Relaxed point defects in CaBe2Sb2 (P-3m1)

Each is one defect in a periodic cell, named by the atoms that it adds and removes. Nearby atoms may have rearranged, and its site needn't be the most stable one. Unless it was free, the lattice is the bulk crystal's, which may come from another functional.

One Sb vacancy (Be20Ca10Sb19, charge -3), loosely relaxed in r2SCAN+rVV10:
49
Lattice="-6.2616 -3.6151 -7.2676 -10.436 3.6151 0 4.1744 7.2303 -7.2676" pbc="T T T"
Ca -2.096 3.746 -14.249
Sb -4.246 2.404 -12.46
Sb -10.447 6.004 -12.463
Sb -6.318 6.029 -12.442
Be -4.014 4.943 -12.037
Be -0.209 4.915 -12.011
Be -12.573 4.839 -11.81
Be -8.395 4.835 -11.759
Be -12.482 2.381 -9.855
Be -8.305 2.381 -9.86
Be -4.218 2.398 -9.858
Be -10.41 6.023 -9.869
Be -6.23 5.991 -9.849
Sb -4.097 4.829 -9.395
Sb -0.032 4.829 -9.383
Sb -6.273 1.125 -9.161
Sb -10.38 1.191 -9.171
Sb -12.556 4.781 -9.207
Sb -8.353 4.788 -9.196
Sb -6.198 8.459 -9.205
Ca -12.542 -0.063 -7.274
Ca -6.193 3.637 -7.281
Ca -2.088 3.668 -7.307
Ca -4.115 7.213 -7.292
Ca -0.03 7.223 -7.307
Ca -8.375 7.286 -7.319
Ca -10.45 3.606 -7.182
Ca -8.259 -0.076 -6.971
Ca -4.277 -0.071 -6.962
Sb -12.505 2.394 -5.181
Sb -8.32 2.477 -5.191
Sb -4.153 2.478 -5.193
Sb -0.01 2.453 -5.234
Sb -6.273 6.045 -5.209
Sb -2.079 6.05 -5.169
Be -6.279 -1.183 -5.082
Be -6.271 0.993 -4.745
Be -2.102 1.215 -4.573
Be -10.415 1.237 -4.536
Be -0.032 4.819 -4.472
Be -8.383 4.862 -4.532
Be -4.185 4.861 -4.479
Be 0.012 2.386 -2.659
Be -12.486 2.342 -2.596
Be -8.256 2.439 -2.599
Be -4.173 2.408 -2.594
Sb -6.234 1.129 -2.118
Sb -2.053 1.194 -1.958
Sb -8.363 4.845 -1.924

One Sb vacancy (Be20Ca10Sb19, charge -1), relaxed in r2SCAN+rVV10:
49
Lattice="-6.2616 -3.6151 -7.2676 -10.436 3.6151 0 4.1744 7.2303 -7.2676" pbc="T T T"
Ca -2.111 3.652 -14.356
Sb -4.219 2.339 -12.487
Sb -10.419 5.992 -12.482
Sb -6.216 6.01 -12.464
Be -3.963 4.767 -11.968
Be -12.544 4.784 -11.791
Be -8.298 4.798 -11.761
Be -0.054 4.759 -11.83
Be -12.473 2.405 -9.873
Be -8.331 2.43 -9.903
Be -4.211 2.425 -9.892
Be -10.471 6.074 -9.916
Be -6.246 6.056 -9.91
Sb -4.083 4.86 -9.425
Sb -0.143 4.896 -9.395
Sb -10.379 1.213 -9.177
Sb -6.285 1.194 -9.197
Sb -12.561 4.802 -9.22
Sb -8.365 4.846 -9.243
Sb -6.27 8.489 -9.226
Ca -12.516 -0.064 -7.295
Ca -6.211 3.646 -7.281
Ca -2.115 3.64 -7.269
Ca -8.381 7.249 -7.295
Ca -4.137 7.21 -7.298
Ca -0.037 7.25 -7.283
Ca -10.444 3.602 -7.207
Ca -8.206 -0.053 -7.01
Ca -4.275 0.01 -7.04
Sb -12.547 2.367 -5.196
Sb -8.333 2.438 -5.185
Sb -0.014 2.406 -5.229
Sb -4.153 2.465 -5.178
Sb -6.272 6.011 -5.209
Sb -2.083 6.031 -5.197
Be -6.302 -1.148 -4.811
Be -6.201 1.034 -4.687
Be -10.398 1.176 -4.512
Be -2.104 1.185 -4.538
Be -8.384 4.828 -4.505
Be -4.188 4.847 -4.466
Be -0.044 4.783 -4.486
Be 0.015 2.433 -2.672
Be -12.565 2.431 -2.645
Be -4.195 2.445 -2.578
Be -8.3 2.479 -2.624
Sb -6.258 1.147 -2.108
Sb -2.068 1.24 -1.95
Sb -8.36 4.88 -1.909

One interstitial Ca atom (Be20Ca11Sb20, charge +2), relaxed in r2SCAN+rVV10:
51
Lattice="-6.2616 -3.6151 -7.2676 -10.436 3.6151 0 4.1744 7.2303 -7.2676" pbc="T T T"
Sb -6.343 6.076 -12.554
Sb -4.268 2.379 -12.511
Sb -10.371 6.009 -12.533
Be -12.552 4.665 -11.962
Be -4.334 4.914 -11.927
Be -8.336 4.779 -11.788
Ca -2.083 3.613 -10.905
Be -12.49 2.314 -10.039
Be -8.32 2.385 -10.007
Be -6.265 6.064 -10.026
Be -4.287 2.3 -9.853
Be -10.266 5.928 -9.885
Be -2.047 6.18 -9.852
Sb -10.402 1.2 -9.312
Sb -12.496 4.715 -9.305
Sb -8.258 4.766 -9.259
Sb -4.228 4.835 -9.282
Sb 0.102 4.846 -9.298
Sb -6.24 8.423 -9.262
Sb -6.306 1.13 -9.248
Ca -8.405 0.003 -7.266
Ca -4.164 0.002 -7.271
Ca -12.516 0.082 -7.311
Ca -10.374 3.609 -7.278
Ca -8.322 7.192 -7.267
Ca -4.174 7.234 -7.271
Ca -0.006 7.269 -7.275
Ca -6.259 3.534 -7.233
Ca -2.084 3.596 -7.229
Sb -4.175 2.413 -5.253
Sb -0.015 2.416 -5.274
Sb -12.47 2.479 -5.296
Sb -6.275 5.958 -5.308
Sb -2.099 6.034 -5.28
Sb -6.279 -1.099 -5.241
Sb -8.375 2.41 -5.233
Be -4.052 -2.303 -4.686
Be -2.11 1.242 -4.552
Be -8.4 4.82 -4.574
Be -4.185 4.82 -4.588
Be -10.457 1.227 -4.537
Be -6.286 1.3 -4.505
Be -0.097 4.781 -4.521
Be -12.417 2.444 -2.758
Be -8.329 2.408 -2.689
Be -4.111 2.407 -2.704
Be 0.031 2.368 -2.727
Sb -2.063 1.195 -2.003
Sb -6.237 1.272 -1.968
Sb -8.338 4.817 -2.023
Ca -10.432 3.621 -0.045

Sb in place of one Be atom (Be19Ca10Sb21, charge +3), relaxed in r2SCAN+rVV10:
50
Lattice="-6.2616 -3.6151 -7.2676 -10.436 3.6151 0 4.1744 7.2303 -7.2676" pbc="T T T"
Sb -4.242 2.386 -12.553
Sb -10.461 5.99 -12.556
Sb -6.339 6.044 -12.576
Be -10.387 8.38 -11.97
Be -8.396 4.79 -11.872
Be -4.354 4.772 -11.91
Be -12.596 4.839 -11.844
Be -4.05 2.253 -10.068
Be -6.282 6.043 -10.096
Be -8.253 2.397 -10.011
Be -10.38 5.909 -10.043
Be -12.437 2.366 -9.91
Sb -2.084 6.031 -9.734
Sb -10.362 1.168 -9.31
Sb -6.214 1.255 -9.251
Sb -4.457 4.562 -9.266
Sb 0.345 4.708 -9.329
Sb -12.454 4.779 -9.295
Sb -8.306 4.788 -9.302
Sb -6.239 8.378 -9.246
Ca -4.132 0.05 -7.294
Ca -8.384 0.051 -7.253
Ca -10.418 3.623 -7.293
Ca -2.058 3.554 -7.274
Ca 0.055 7.266 -7.281
Ca -6.249 10.762 -7.258
Ca -12.54 0.13 -7.168
Ca -4.235 7.184 -7.227
Ca -6.414 3.59 -7.08
Ca -8.315 7.125 -7.131
Sb -4.195 2.445 -5.307
Sb -12.548 2.484 -5.27
Sb -2.108 6.016 -5.332
Sb -6.309 -1.202 -5.245
Sb -8.482 2.41 -5.187
Sb -0.078 2.394 -5.219
Sb -6.306 6.028 -5.17
Be -6.324 1.326 -4.665
Be -4.214 4.838 -4.598
Be -0.085 4.802 -4.576
Be -10.548 1.187 -4.536
Be -2.18 1.238 -4.502
Be -8.446 4.827 -4.518
Be -3.876 2.453 -2.835
Be -12.29 2.555 -2.801
Be -8.384 2.47 -2.674
Be 0.129 2.457 -2.691
Sb -6.137 1.564 -2.061
Sb -1.951 1.248 -1.953
Sb -8.305 4.843 -1.95

Sb in place of one Be atom (Be19Ca10Sb21, charge +1), loosely relaxed in r2SCAN+rVV10:
50
Lattice="-6.2616 -3.6151 -7.2676 -10.436 3.6151 0 4.1744 7.2303 -7.2676" pbc="T T T"
Sb -4.198 2.403 -12.557
Sb -10.428 6.003 -12.585
Sb -6.314 6.047 -12.556
Be -8.374 4.807 -11.851
Be -4.296 4.784 -11.891
Be -10.389 8.4 -11.931
Be -12.544 4.852 -11.844
Be -10.412 5.874 -10.072
Be -4.166 2.221 -10.049
Be -8.268 2.437 -9.979
Be -6.285 6.017 -10.042
Be -12.482 2.376 -9.936
Sb -2.078 6.05 -9.816
Sb -10.362 1.249 -9.29
Sb -6.281 1.151 -9.272
Sb -4.458 4.548 -9.262
Sb 0.296 4.597 -9.29
Sb -12.504 4.779 -9.297
Sb -8.307 4.814 -9.293
Sb -6.199 8.383 -9.26
Ca -8.394 0.014 -7.276
Ca -4.163 0.054 -7.277
Ca -2.077 3.577 -7.278
Ca -10.421 3.654 -7.284
Ca -4.156 7.182 -7.286
Ca 0.01 7.234 -7.28
Ca -6.247 10.796 -7.289
Ca -12.508 0.174 -7.19
Ca -8.247 7.149 -7.169
Ca -6.379 3.55 -7.145
Sb -6.285 -1.197 -5.356
Sb -4.179 2.453 -5.278
Sb -2.079 6.028 -5.292
Sb -8.437 2.409 -5.207
Sb -0.019 2.428 -5.235
Sb -12.532 2.505 -5.232
Sb -6.244 6.032 -5.211
Be -6.297 1.312 -4.609
Be -4.167 4.842 -4.571
Be -0.026 4.823 -4.565
Be -10.516 1.211 -4.533
Be -2.13 1.274 -4.518
Be -8.381 4.839 -4.532
Be -4.005 2.506 -2.756
Be -12.386 2.398 -2.713
Be 0.007 2.395 -2.68
Be -8.376 2.49 -2.685
Sb -2.055 1.174 -1.984
Sb -6.185 1.594 -1.995
Sb -8.352 4.862 -1.99
